Relaxed structures from a DFT study of SiH2(NEt2)2 adsorbed on Mo(110), with half a layer of O in threefold hollows (2×1)

They can include metastable forms and reference structures, such as a clean host or a free molecule. Learned potentials proposed many of the starting structures, and made any amorphous part.

A slab (C8H22Mo104N2O13Si), relaxed in r2SCAN+rVV10 with the first 52 atoms held:
150
Lattice="13.7045 0 0 -5.4097 13.2607 0 0 0 32" pbc="T T F"
Mo 2.164 0.51 5
Mo 9.016 0.51 5
Mo -0.361 1.53 5
Mo 6.492 1.53 5
Mo 3.967 2.55 5
Mo 10.819 2.55 5
Mo 1.443 3.57 5
Mo 8.295 3.57 5
Mo -1.082 4.59 5
Mo 5.77 4.59 5
Mo 3.246 5.61 5
Mo 10.098 5.61 5
Mo 0.721 6.63 5
Mo 7.574 6.63 5
Mo -1.803 7.65 5
Mo 5.049 7.65 5
Mo 2.525 8.671 5
Mo 9.377 8.671 5
Mo 0 9.691 5
Mo 6.852 9.691 5
Mo -2.525 10.711 5
Mo 4.328 10.711 5
Mo 1.803 11.731 5
Mo 8.655 11.731 5
Mo -0.721 12.751 5
Mo 6.131 12.751 5
Mo 0 0 7.223
Mo 6.852 0 7.223
Mo 4.328 1.02 7.223
Mo 11.18 1.02 7.223
Mo 1.803 2.04 7.223
Mo 8.655 2.04 7.223
Mo -0.721 3.06 7.223
Mo 6.131 3.06 7.223
Mo 3.606 4.08 7.223
Mo 10.459 4.08 7.223
Mo 1.082 5.1 7.223
Mo 7.934 5.1 7.223
Mo -1.443 6.12 7.223
Mo 5.41 6.12 7.223
Mo 2.885 7.14 7.223
Mo 9.737 7.14 7.223
Mo 0.361 8.161 7.223
Mo 7.213 8.161 7.223
Mo -2.164 9.181 7.223
Mo 4.688 9.181 7.223
Mo 2.164 10.201 7.223
Mo 9.016 10.201 7.223
Mo -0.361 11.221 7.223
Mo 6.492 11.221 7.223
Mo -2.885 12.241 7.223
Mo 3.967 12.241 7.223
Mo 2.189 0.517 9.43
Mo -0.332 1.526 9.425
Mo 10.844 2.554 9.429
Mo 8.318 3.577 9.43
Mo 5.795 4.596 9.431
Mo 3.272 5.617 9.425
Mo 0.732 6.632 9.442
Mo -1.784 7.65 9.438
Mo 9.399 8.672 9.43
Mo 6.874 9.695 9.432
Mo 4.35 10.714 9.433
Mo 1.829 11.734 9.433
Mo -0.696 12.756 9.43
Mo 9.029 0.512 9.482
Mo 6.505 1.532 9.484
Mo 3.981 2.553 9.486
Mo 1.457 3.57 9.478
Mo -1.071 4.578 9.482
Mo 10.124 5.609 9.494
Mo 7.587 6.632 9.488
Mo 5.062 7.651 9.483
Mo 2.53 8.668 9.487
Mo 0.011 9.692 9.482
Mo -2.514 10.713 9.478
Mo 8.668 11.728 9.483
Mo 6.142 12.751 9.483
Mo 0.133 0.029 11.63
Mo 11.314 1.044 11.626
Mo 8.794 2.07 11.631
Mo 6.272 3.09 11.634
Mo 3.743 4.111 11.633
Mo 1.228 5.117 11.608
Mo 9.876 7.168 11.638
Mo 7.345 8.19 11.636
Mo 4.823 9.208 11.636
Mo 2.302 10.232 11.636
Mo -0.22 11.26 11.625
Mo -2.752 12.277 11.629
Mo 6.82 0.012 11.697
Mo 4.292 1.029 11.7
Mo 1.77 2.043 11.692
Mo -0.759 3.071 11.682
Mo 10.432 4.089 11.695
Mo 7.903 5.107 11.7
Mo 5.379 6.13 11.693
Mo -1.33 6.192 11.72
Mo 2.853 7.148 11.688
Mo 0.335 8.178 11.694
Mo -2.202 9.205 11.682
Mo 8.975 10.209 11.697
Mo 6.454 11.226 11.697
Mo 3.93 12.246 11.7
O 8.478 0.46 12.815
O 5.953 1.482 12.816
O 3.427 2.503 12.816
O 0.896 3.51 12.804
O -1.639 4.469 12.844
O 9.552 5.554 12.827
O 7.035 6.58 12.817
O 4.503 7.591 12.819
O 1.98 8.613 12.825
O -0.558 9.655 12.808
O -3.074 10.679 12.81
O 8.113 11.681 12.814
O 5.59 12.698 12.813
H -0.657 6.922 13.388
H 2.803 5.202 14.14
H -2.78 8.304 14.34
H -2.109 5.722 14.978
Si -0.9 6.56 14.974
H -2.206 9.794 15.035
H 1.772 7.3 15.118
H 1.138 9.52 15.098
C 2.954 5.514 15.181
H 3.869 6.107 15.222
H 1.077 3.71 15.343
C -2.421 8.752 15.281
H -0.171 10.656 15.395
N 0.472 5.714 15.481
H -0.632 3.956 15.583
C 1.781 6.35 15.663
N -1.188 8.071 15.679
H 3.101 4.611 15.776
C 0.352 4.313 15.896
C 0.488 9.93 15.873
H 9.288 9.183 15.972
C -3.529 8.649 16.319
H 9.905 7.606 16.492
C -0.306 8.827 16.563
H 1.103 10.46 16.602
H 1.942 6.598 16.721
H 0.372 8.125 17.051
H -3.224 9.087 17.27
C 0.523 4.123 17.396
H -0.92 9.261 17.361
H 0.411 3.069 17.658
H 1.512 4.442 17.732
H -0.224 4.696 17.949

A slab (C8H22Mo104N2O13Si), relaxed in r2SCAN+rVV10 with the first 52 atoms held:
150
Lattice="13.7045 0 0 -5.4097 13.2607 0 0 0 32" pbc="T T F"
Mo 2.164 0.51 5
Mo 9.016 0.51 5
Mo -0.361 1.53 5
Mo 6.492 1.53 5
Mo 3.967 2.55 5
Mo 10.819 2.55 5
Mo 1.443 3.57 5
Mo 8.295 3.57 5
Mo -1.082 4.59 5
Mo 5.77 4.59 5
Mo 3.246 5.61 5
Mo 10.098 5.61 5
Mo 0.721 6.63 5
Mo 7.574 6.63 5
Mo -1.803 7.65 5
Mo 5.049 7.65 5
Mo 2.525 8.671 5
Mo 9.377 8.671 5
Mo 0 9.691 5
Mo 6.852 9.691 5
Mo -2.525 10.711 5
Mo 4.328 10.711 5
Mo 1.803 11.731 5
Mo 8.655 11.731 5
Mo -0.721 12.751 5
Mo 6.131 12.751 5
Mo 0 0 7.223
Mo 6.852 0 7.223
Mo 4.328 1.02 7.223
Mo 11.18 1.02 7.223
Mo 1.803 2.04 7.223
Mo 8.655 2.04 7.223
Mo -0.721 3.06 7.223
Mo 6.131 3.06 7.223
Mo 3.606 4.08 7.223
Mo 10.459 4.08 7.223
Mo 1.082 5.1 7.223
Mo 7.934 5.1 7.223
Mo -1.443 6.12 7.223
Mo 5.41 6.12 7.223
Mo 2.885 7.14 7.223
Mo 9.737 7.14 7.223
Mo 0.361 8.161 7.223
Mo 7.213 8.161 7.223
Mo -2.164 9.181 7.223
Mo 4.688 9.181 7.223
Mo 2.164 10.201 7.223
Mo 9.016 10.201 7.223
Mo -0.361 11.221 7.223
Mo 6.492 11.221 7.223
Mo -2.885 12.241 7.223
Mo 3.967 12.241 7.223
Mo 2.186 0.515 9.432
Mo -0.331 1.536 9.423
Mo 10.832 2.552 9.44
Mo 8.316 3.567 9.439
Mo 5.794 4.591 9.43
Mo 3.268 5.616 9.431
Mo 0.746 6.635 9.431
Mo -1.779 7.655 9.431
Mo 9.401 8.674 9.431
Mo 6.875 9.698 9.434
Mo 4.357 10.708 9.428
Mo 1.825 11.734 9.428
Mo -0.7 12.757 9.428
Mo 9.024 0.501 9.488
Mo 6.518 1.531 9.495
Mo 3.979 2.551 9.485
Mo 1.456 3.571 9.484
Mo -1.071 4.59 9.481
Mo 10.107 5.61 9.481
Mo 7.585 6.632 9.481
Mo 5.062 7.646 9.486
Mo 2.537 8.671 9.484
Mo 0.012 9.691 9.482
Mo -2.513 10.711 9.483
Mo 8.669 11.731 9.487
Mo 6.145 12.75 9.478
Mo 0.136 0.024 11.637
Mo 11.336 1.029 11.594
Mo 6.274 3.088 11.64
Mo 3.74 4.109 11.629
Mo 1.217 5.129 11.636
Mo -1.301 6.155 11.627
Mo 9.877 7.176 11.628
Mo 7.348 8.188 11.636
Mo 4.819 9.211 11.635
Mo 2.298 10.223 11.627
Mo -0.228 11.248 11.63
Mo -2.746 12.27 11.634
Mo 6.817 0.003 11.691
Mo 4.293 1.027 11.695
Mo 1.772 2.047 11.698
Mo 8.772 2.094 11.728
Mo -0.747 3.064 11.686
Mo 10.438 4.097 11.686
Mo 7.902 5.119 11.683
Mo 5.371 6.126 11.694
Mo 2.85 7.144 11.696
Mo 0.326 8.168 11.697
Mo -2.198 9.19 11.697
Mo 8.978 10.206 11.702
Mo 6.455 11.223 11.7
Mo 3.926 12.252 11.689
O 5.939 1.465 12.822
O 3.431 2.503 12.818
O 0.902 3.517 12.822
O -1.623 4.54 12.805
O 9.541 5.574 12.817
O 7.027 6.575 12.818
O 4.511 7.597 12.814
O 1.986 8.615 12.814
O -0.539 9.638 12.815
O -3.066 10.659 12.816
O 8.117 11.683 12.82
O 5.58 12.695 12.81
O 8.43 0.392 12.851
H 9.668 2.717 13.343
H 12.137 2.037 14.233
H 5.997 4.015 14.199
H 9.761 0.835 14.895
Si 9.569 2.292 14.933
H -0.794 3.387 15.018
H 8.29 4.754 15.034
H 10.537 5.776 15.073
C 12.234 2.55 15.206
C 6.182 4.393 15.211
H 5.991 5.467 15.201
H 6.16 1.812 15.422
H -1.454 5.501 15.372
N 8.043 2.737 15.499
N 10.92 3.059 15.604
C 7.617 4.135 15.637
H 7.511 0.735 15.656
C 11.268 5.532 15.846
H 0.109 1.24 15.865
H 5.457 3.919 15.875
C 7.108 1.705 15.956
C 12.831 1.573 16.207
H 12.192 0.696 16.32
C 10.931 4.204 16.511
H -2.428 6.332 16.59
H 7.736 4.468 16.678
H 9.953 4.263 16.994
H -0.749 2.037 17.187
H 11.652 3.994 17.31
C 6.887 1.734 17.462
H 6.195 0.943 17.756
H 6.461 2.685 17.787
H 7.828 1.585 17.996

A slab (C8H22Mo104N2O13Si), relaxed in r2SCAN+rVV10 with the first 52 atoms held:
150
Lattice="13.7045 0 0 -5.4097 13.2607 0 0 0 32" pbc="T T F"
Mo 2.164 0.51 5
Mo 9.016 0.51 5
Mo -0.361 1.53 5
Mo 6.492 1.53 5
Mo 3.967 2.55 5
Mo 10.819 2.55 5
Mo 1.443 3.57 5
Mo 8.295 3.57 5
Mo -1.082 4.59 5
Mo 5.77 4.59 5
Mo 3.246 5.61 5
Mo 10.098 5.61 5
Mo 0.721 6.63 5
Mo 7.574 6.63 5
Mo -1.803 7.65 5
Mo 5.049 7.65 5
Mo 2.525 8.671 5
Mo 9.377 8.671 5
Mo 0 9.691 5
Mo 6.852 9.691 5
Mo -2.525 10.711 5
Mo 4.328 10.711 5
Mo 1.803 11.731 5
Mo 8.655 11.731 5
Mo -0.721 12.751 5
Mo 6.131 12.751 5
Mo 0 0 7.223
Mo 6.852 0 7.223
Mo 4.328 1.02 7.223
Mo 11.18 1.02 7.223
Mo 1.803 2.04 7.223
Mo 8.655 2.04 7.223
Mo -0.721 3.06 7.223
Mo 6.131 3.06 7.223
Mo 3.606 4.08 7.223
Mo 10.459 4.08 7.223
Mo 1.082 5.1 7.223
Mo 7.934 5.1 7.223
Mo -1.443 6.12 7.223
Mo 5.41 6.12 7.223
Mo 2.885 7.14 7.223
Mo 9.737 7.14 7.223
Mo 0.361 8.161 7.223
Mo 7.213 8.161 7.223
Mo -2.164 9.181 7.223
Mo 4.688 9.181 7.223
Mo 2.164 10.201 7.223
Mo 9.016 10.201 7.223
Mo -0.361 11.221 7.223
Mo 6.492 11.221 7.223
Mo -2.885 12.241 7.223
Mo 3.967 12.241 7.223
Mo 2.186 0.515 9.43
Mo -0.336 1.535 9.431
Mo 10.844 2.553 9.431
Mo 8.323 3.575 9.423
Mo 5.79 4.597 9.445
Mo 3.274 5.616 9.442
Mo 0.744 6.631 9.431
Mo -1.782 7.654 9.429
Mo 9.399 8.673 9.432
Mo 6.875 9.694 9.429
Mo 4.35 10.72 9.428
Mo 1.825 11.735 9.434
Mo -0.695 12.752 9.43
Mo 9.029 0.51 9.485
Mo 6.505 1.531 9.48
Mo 3.979 2.546 9.49
Mo 1.466 3.574 9.494
Mo -1.069 4.589 9.484
Mo 10.111 5.609 9.483
Mo 7.577 6.629 9.486
Mo 5.06 7.661 9.472
Mo 2.535 8.671 9.481
Mo 0.012 9.688 9.485
Mo -2.515 10.71 9.483
Mo 8.667 11.729 9.484
Mo 6.143 12.75 9.483
Mo 0.132 0.025 11.632
Mo 11.322 1.042 11.634
Mo 8.791 2.06 11.633
Mo 6.296 3.067 11.613
Mo 1.211 5.13 11.644
Mo -1.315 6.148 11.629
Mo 9.874 7.168 11.634
Mo 7.341 8.177 11.634
Mo 4.829 9.206 11.617
Mo 2.298 10.225 11.636
Mo -0.234 11.246 11.634
Mo -2.75 12.265 11.631
Mo 4.285 1.029 11.695
Mo 1.768 2.038 11.697
Mo -0.754 3.062 11.694
Mo 3.716 4.111 11.662
Mo 10.43 4.08 11.695
Mo 7.917 5.107 11.682
Mo 5.375 6.088 11.749
Mo 2.848 7.163 11.688
Mo 0.318 8.165 11.691
Mo -2.205 9.183 11.697
Mo 8.978 10.201 11.697
Mo 6.458 11.226 11.694
Mo 3.93 12.242 11.7
Mo 1.407 13.259 11.697
O 8.475 0.46 12.82
O 5.933 1.453 12.814
O 3.417 2.491 12.836
O 0.897 3.493 12.823
O -1.62 4.534 12.817
O 9.562 5.547 12.817
O 7.062 6.574 12.824
O 4.477 7.644 12.823
O 1.965 8.614 12.821
O -0.545 9.635 12.814
O -3.067 10.656 12.813
O 8.117 11.674 12.814
O 5.588 12.693 12.816
H 4.7 5.12 13.361
H 6.796 3.912 13.997
H 0.88 6.094 14.144
H 2.348 4.163 14.939
H 0.038 4.83 15.046
Si 4.778 5.524 14.953
H 5.692 6.674 15.01
H 6.765 2.554 15.09
C 6.725 3.646 15.072
C 0.787 5.616 15.13
H 3.408 2.153 15.384
H 8.85 3.869 15.371
H 2.164 7.773 15.415
H 4.975 1.368 15.505
N 3.238 5.967 15.48
N 5.432 4.091 15.584
C 2.115 5.027 15.569
H 7.927 5.341 15.681
H 3.876 7.933 15.701
C 7.919 4.256 15.791
H 0.418 6.377 15.82
C 3.002 7.332 15.962
C 4.235 1.945 16.063
C 4.833 3.236 16.607
H 2.011 4.648 16.595
H 3.87 1.324 16.884
H 7.894 4.013 16.855
H 4.069 3.815 17.131
H 5.606 3.004 17.351
C 2.758 7.391 17.463
H 1.878 6.813 17.75
H 2.595 8.423 17.778
H 3.617 6.995 18.01

A slab (C8H22Mo104N2O13Si), relaxed in r2SCAN+rVV10 with the first 52 atoms held:
150
Lattice="13.7045 0 0 -5.4097 13.2607 0 0 0 32" pbc="T T F"
Mo 2.164 0.51 5
Mo 9.016 0.51 5
Mo -0.361 1.53 5
Mo 6.492 1.53 5
Mo 3.967 2.55 5
Mo 10.819 2.55 5
Mo 1.443 3.57 5
Mo 8.295 3.57 5
Mo -1.082 4.59 5
Mo 5.77 4.59 5
Mo 3.246 5.61 5
Mo 10.098 5.61 5
Mo 0.721 6.63 5
Mo 7.574 6.63 5
Mo -1.803 7.65 5
Mo 5.049 7.65 5
Mo 2.525 8.671 5
Mo 9.377 8.671 5
Mo 0 9.691 5
Mo 6.852 9.691 5
Mo -2.525 10.711 5
Mo 4.328 10.711 5
Mo 1.803 11.731 5
Mo 8.655 11.731 5
Mo -0.721 12.751 5
Mo 6.131 12.751 5
Mo 0 0 7.223
Mo 6.852 0 7.223
Mo 4.328 1.02 7.223
Mo 11.18 1.02 7.223
Mo 1.803 2.04 7.223
Mo 8.655 2.04 7.223
Mo -0.721 3.06 7.223
Mo 6.131 3.06 7.223
Mo 3.606 4.08 7.223
Mo 10.459 4.08 7.223
Mo 1.082 5.1 7.223
Mo 7.934 5.1 7.223
Mo -1.443 6.12 7.223
Mo 5.41 6.12 7.223
Mo 2.885 7.14 7.223
Mo 9.737 7.14 7.223
Mo 0.361 8.161 7.223
Mo 7.213 8.161 7.223
Mo -2.164 9.181 7.223
Mo 4.688 9.181 7.223
Mo 2.164 10.201 7.223
Mo 9.016 10.201 7.223
Mo -0.361 11.221 7.223
Mo 6.492 11.221 7.223
Mo -2.885 12.241 7.223
Mo 3.967 12.241 7.223
Mo 2.193 0.501 9.416
Mo -0.331 1.52 9.416
Mo 10.842 2.55 9.416
Mo 8.307 3.578 9.415
Mo 5.782 4.598 9.42
Mo 9.403 8.664 9.441
Mo 6.881 9.691 9.426
Mo 4.357 10.72 9.421
Mo 1.828 11.75 9.406
Mo -0.697 12.765 9.419
Mo 9.03 0.519 9.47
Mo 6.5 1.54 9.475
Mo 3.974 2.553 9.48
Mo 1.45 3.568 9.492
Mo -1.057 4.573 9.496
Mo 3.24 5.606 9.455
Mo 10.121 5.612 9.492
Mo 0.726 6.63 9.504
Mo 7.585 6.634 9.48
Mo -1.762 7.661 9.467
Mo 5.059 7.654 9.475
Mo 2.521 8.665 9.481
Mo 0.016 9.704 9.47
Mo -2.508 10.705 9.484
Mo 8.676 11.72 9.479
Mo 6.149 12.749 9.477
Mo 0.129 0.004 11.613
Mo 11.313 1.03 11.617
Mo 8.783 2.07 11.617
Mo 6.256 3.087 11.622
Mo 3.74 4.104 11.63
Mo 7.35 8.181 11.639
Mo 4.847 9.229 11.623
Mo 2.311 10.296 11.595
Mo -0.208 11.264 11.597
Mo -2.743 12.251 11.623
Mo 6.826 0.026 11.68
Mo 4.295 1.02 11.69
Mo 1.773 2.016 11.657
Mo -0.762 3.052 11.654
Mo 10.413 4.059 11.678
Mo 7.889 5.096 11.679
Mo 5.382 6.126 11.679
Mo 9.853 7.141 11.654
Mo 2.894 7.187 11.672
Mo -2.162 9.209 11.706
Mo 8.988 10.191 11.699
Mo 6.46 11.219 11.695
Mo 3.942 12.267 11.682
Mo -1.293 6.099 11.768
Mo 0.399 8.174 11.825
Mo 1.2 5.168 11.87
O 8.484 0.465 12.807
O 5.948 1.483 12.811
O 3.411 2.485 12.802
O 0.866 3.353 12.809
O 9.497 5.5 12.817
O 7.032 6.57 12.812
H -2.381 7.422 12.774
O 4.543 7.602 12.802
O 2.148 8.755 12.794
O -0.553 9.758 12.837
O -3.078 10.668 12.822
O 8.121 11.664 12.809
O 5.601 12.69 12.813
O -1.732 4.348 12.894
H 0.459 7.932 13.761
Si -0.217 6.575 13.973
H 3.928 5.026 14.063
H 2.619 7.185 14.324
N 1.232 5.604 14.379
H 10.953 5.637 14.672
H -0.099 4.056 14.87
C 2.415 6.308 14.937
H 1.585 3.611 14.985
C 3.656 5.445 15.042
H -1.554 9.624 15.133
C 0.877 4.41 15.209
H 10.394 7.221 15.15
N -1.227 6.885 15.317
H 4.498 6.055 15.371
C -2.609 6.418 15.418
H 3.538 4.607 15.729
H 2.165 6.694 15.933
H 0.234 8.151 16.094
C -1.629 9.216 16.143
C -0.825 7.93 16.265
H -2.684 9.055 16.371
C 0.828 4.661 16.711
H 9.72 5.476 16.767
C 10.738 5.869 16.791
H -1.25 9.962 16.845
H 0.167 5.489 16.961
H 1.811 4.856 17.139
H 11.411 5.056 17.074
H 0.439 3.761 17.191
H -0.891 7.541 17.289
H 10.777 6.634 17.568

A slab (C8H22Mo104N2O13Si), relaxed in r2SCAN+rVV10 with the first 52 atoms held:
150
Lattice="13.7045 0 0 -5.4097 13.2607 0 0 0 32" pbc="T T F"
Mo 2.164 0.51 5
Mo 9.016 0.51 5
Mo -0.361 1.53 5
Mo 6.492 1.53 5
Mo 3.967 2.55 5
Mo 10.819 2.55 5
Mo 1.443 3.57 5
Mo 8.295 3.57 5
Mo -1.082 4.59 5
Mo 5.77 4.59 5
Mo 3.246 5.61 5
Mo 10.098 5.61 5
Mo 0.721 6.63 5
Mo 7.574 6.63 5
Mo -1.803 7.65 5
Mo 5.049 7.65 5
Mo 2.525 8.671 5
Mo 9.377 8.671 5
Mo 0 9.691 5
Mo 6.852 9.691 5
Mo -2.525 10.711 5
Mo 4.328 10.711 5
Mo 1.803 11.731 5
Mo 8.655 11.731 5
Mo -0.721 12.751 5
Mo 6.131 12.751 5
Mo 0 0 7.223
Mo 6.852 0 7.223
Mo 4.328 1.02 7.223
Mo 11.18 1.02 7.223
Mo 1.803 2.04 7.223
Mo 8.655 2.04 7.223
Mo -0.721 3.06 7.223
Mo 6.131 3.06 7.223
Mo 3.606 4.08 7.223
Mo 10.459 4.08 7.223
Mo 1.082 5.1 7.223
Mo 7.934 5.1 7.223
Mo -1.443 6.12 7.223
Mo 5.41 6.12 7.223
Mo 2.885 7.14 7.223
Mo 9.737 7.14 7.223
Mo 0.361 8.161 7.223
Mo 7.213 8.161 7.223
Mo -2.164 9.181 7.223
Mo 4.688 9.181 7.223
Mo 2.164 10.201 7.223
Mo 9.016 10.201 7.223
Mo -0.361 11.221 7.223
Mo 6.492 11.221 7.223
Mo -2.885 12.241 7.223
Mo 3.967 12.241 7.223
Mo 2.19 0.514 9.428
Mo -0.34 1.535 9.432
Mo 10.844 2.553 9.43
Mo 8.318 3.571 9.433
Mo 5.788 4.587 9.442
Mo 3.269 5.613 9.433
Mo 0.743 6.636 9.428
Mo -1.778 7.656 9.43
Mo 9.402 8.675 9.431
Mo 6.877 9.697 9.429
Mo 4.353 10.712 9.429
Mo 1.832 11.726 9.425
Mo -0.695 12.756 9.428
Mo 9.029 0.507 9.48
Mo 6.497 1.531 9.508
Mo 3.985 2.549 9.492
Mo 1.453 3.57 9.482
Mo -1.071 4.59 9.483
Mo 10.113 5.612 9.482
Mo 7.583 6.635 9.477
Mo 5.064 7.651 9.483
Mo 2.538 8.666 9.484
Mo 0.013 9.692 9.483
Mo -2.51 10.713 9.479
Mo 8.668 11.731 9.484
Mo 6.142 12.752 9.486
Mo 0.14 0.031 11.631
Mo 11.316 1.048 11.644
Mo 8.811 2.059 11.63
Mo 3.741 4.112 11.646
Mo 1.213 5.132 11.628
Mo -1.302 6.152 11.633
Mo 9.88 7.167 11.635
Mo 7.36 8.182 11.623
Mo 4.822 9.212 11.632
Mo 2.295 10.231 11.635
Mo -0.221 11.245 11.639
Mo -2.733 12.272 11.624
Mo 4.297 1.014 11.703
Mo 1.771 2.043 11.688
Mo -0.748 3.066 11.696
Mo 6.268 3.128 11.67
Mo 10.45 4.093 11.684
Mo 7.916 5.138 11.683
Mo 5.378 6.139 11.692
Mo 2.845 7.148 11.692
Mo 0.325 8.165 11.693
Mo -2.194 9.188 11.689
Mo 8.982 10.212 11.693
Mo 6.457 11.224 11.699
Mo 3.936 12.254 11.69
Mo 1.416 13.258 11.685
O 8.451 0.408 12.823
O 3.407 2.478 12.817
H 7.744 3.382 12.765
O 0.912 3.517 12.812
O -1.612 4.539 12.817
O 9.559 5.554 12.82
O 7.015 6.601 12.826
O 4.501 7.597 12.811
O 1.986 8.621 12.811
O -0.54 9.63 12.817
O -3.069 10.661 12.807
O 8.118 11.684 12.812
O 5.593 12.699 12.815
O 5.872 1.408 13.054
H 3.722 5.066 14.056
H 3.862 0.188 14.318
Si 6.191 1.749 14.684
H 7.649 1.743 14.885
H 7.606 4.117 14.913
H -0.572 11.19 14.948
N 5.666 3.364 14.987
H 6.373 5.345 14.953
H 3.672 2.782 15.107
C 3.71 4.915 15.147
H -2.311 11.333 15.201
C 6.653 4.378 15.38
C -1.261 13.204 15.351
C 4.31 3.571 15.508
H 2.67 4.967 15.473
C -1.34 11.698 15.536
N 5.481 0.493 15.584
H 4.251 5.757 15.582
H 3.398 0.435 15.987
H 4.298 3.458 16.602
H -1.215 11.411 16.581
C 6.086 0.172 16.879
H 7.098 0.587 16.886
C 6.851 4.503 16.885
H 0.796 12.348 16.962
H 7.629 5.238 17.097
H 7.159 3.547 17.317
H 5.942 4.828 17.393
H 5.215 1.787 18.035
H 4.309 0.274 18.131
C 5.312 0.701 18.08
H 5.828 0.442 19.006

A slab (C8H22Mo104N2O13Si), relaxed in r2SCAN+rVV10 with the first 52 atoms held:
150
Lattice="13.7045 0 0 -5.4097 13.2607 0 0 0 32" pbc="T T F"
Mo 2.164 0.51 5
Mo 9.016 0.51 5
Mo -0.361 1.53 5
Mo 6.492 1.53 5
Mo 3.967 2.55 5
Mo 10.819 2.55 5
Mo 1.443 3.57 5
Mo 8.295 3.57 5
Mo -1.082 4.59 5
Mo 5.77 4.59 5
Mo 3.246 5.61 5
Mo 10.098 5.61 5
Mo 0.721 6.63 5
Mo 7.574 6.63 5
Mo -1.803 7.65 5
Mo 5.049 7.65 5
Mo 2.525 8.671 5
Mo 9.377 8.671 5
Mo 0 9.691 5
Mo 6.852 9.691 5
Mo -2.525 10.711 5
Mo 4.328 10.711 5
Mo 1.803 11.731 5
Mo 8.655 11.731 5
Mo -0.721 12.751 5
Mo 6.131 12.751 5
Mo 0 0 7.223
Mo 6.852 0 7.223
Mo 4.328 1.02 7.223
Mo 11.18 1.02 7.223
Mo 1.803 2.04 7.223
Mo 8.655 2.04 7.223
Mo -0.721 3.06 7.223
Mo 6.131 3.06 7.223
Mo 3.606 4.08 7.223
Mo 10.459 4.08 7.223
Mo 1.082 5.1 7.223
Mo 7.934 5.1 7.223
Mo -1.443 6.12 7.223
Mo 5.41 6.12 7.223
Mo 2.885 7.14 7.223
Mo 9.737 7.14 7.223
Mo 0.361 8.161 7.223
Mo 7.213 8.161 7.223
Mo -2.164 9.181 7.223
Mo 4.688 9.181 7.223
Mo 2.164 10.201 7.223
Mo 9.016 10.201 7.223
Mo -0.361 11.221 7.223
Mo 6.492 11.221 7.223
Mo -2.885 12.241 7.223
Mo 3.967 12.241 7.223
Mo 2.186 0.514 9.434
Mo -0.331 1.534 9.427
Mo 10.845 2.546 9.434
Mo 8.32 3.571 9.441
Mo 5.797 4.591 9.434
Mo 3.27 5.619 9.427
Mo 0.743 6.633 9.434
Mo -1.776 7.655 9.419
Mo 9.398 8.67 9.437
Mo 6.873 9.699 9.43
Mo 4.353 10.713 9.433
Mo 1.823 11.734 9.428
Mo -0.701 12.754 9.427
Mo 9.023 0.507 9.492
Mo 6.503 1.532 9.486
Mo 3.978 2.549 9.485
Mo 1.455 3.57 9.482
Mo -1.068 4.592 9.482
Mo 10.106 5.615 9.481
Mo 7.59 6.626 9.486
Mo 5.063 7.65 9.483
Mo 2.537 8.673 9.481
Mo 0.01 9.69 9.481
Mo -2.515 10.71 9.48
Mo 8.665 11.729 9.489
Mo 6.142 12.75 9.487
Mo 0.124 0.034 11.644
Mo 11.352 1.043 11.636
Mo 6.295 3.091 11.649
Mo 3.733 4.12 11.631
Mo 1.243 5.127 11.634
Mo -1.319 6.138 11.637
Mo 9.917 7.153 11.597
Mo 7.334 8.198 11.627
Mo 4.819 9.214 11.634
Mo 2.291 10.227 11.631
Mo -0.239 11.243 11.631
Mo -2.739 12.267 11.629
Mo 6.818 0.004 11.69
Mo 4.294 1.028 11.694
Mo 1.782 2.046 11.698
Mo 8.766 2.075 11.662
Mo -0.725 3.077 11.687
Mo 10.457 4.103 11.69
Mo 7.902 5.104 11.712
Mo 5.374 6.129 11.692
Mo 2.849 7.149 11.693
Mo 0.328 8.159 11.685
Mo -2.208 9.175 11.686
Mo 8.966 10.218 11.697
Mo 6.452 11.238 11.699
Mo 3.927 12.251 11.697
O 8.438 0.43 12.827
O 5.944 1.464 12.816
H 10.234 2.432 12.772
O 3.445 2.512 12.814
O 0.915 3.515 12.82
O -1.608 4.522 12.83
O 7.027 6.594 12.808
O 4.509 7.593 12.812
O 1.979 8.617 12.812
O -0.554 9.626 12.81
O -3.08 10.653 12.809
O 8.117 11.691 12.823
O 5.572 12.682 12.822
O 9.478 5.539 13.059
H 5.935 4.112 14.173
H 9.47 8.046 14.234
H -2.509 8.367 14.246
H -0.462 6.231 14.617
Si 9.621 5.333 14.752
C 10.36 8.014 14.879
H 10.321 4.052 14.953
H 8.066 3.133 15.177
C 6.023 3.786 15.219
H 5.674 2.754 15.275
N 10.582 6.636 15.282
H -0.607 7.867 15.284
N 8.079 5.197 15.45
H 6.355 6.401 15.402
C -0.642 6.804 15.532
H 7.858 7.258 15.575
H -3.765 9.991 15.602
C 7.465 3.889 15.691
H 5.347 4.409 15.807
C 7.328 6.362 15.905
C -3.532 9.008 16.016
C -1.973 6.4 16.156
H 0.178 6.6 16.224
H -1.949 5.334 16.396
H -2.624 9.106 16.613
H 9.358 8.7 16.675
H 7.508 3.639 16.76
H -2.111 6.927 17.108
C 7.149 6.409 17.416
H 6.614 7.316 17.705
H 6.574 5.556 17.779
H 8.119 6.402 17.917
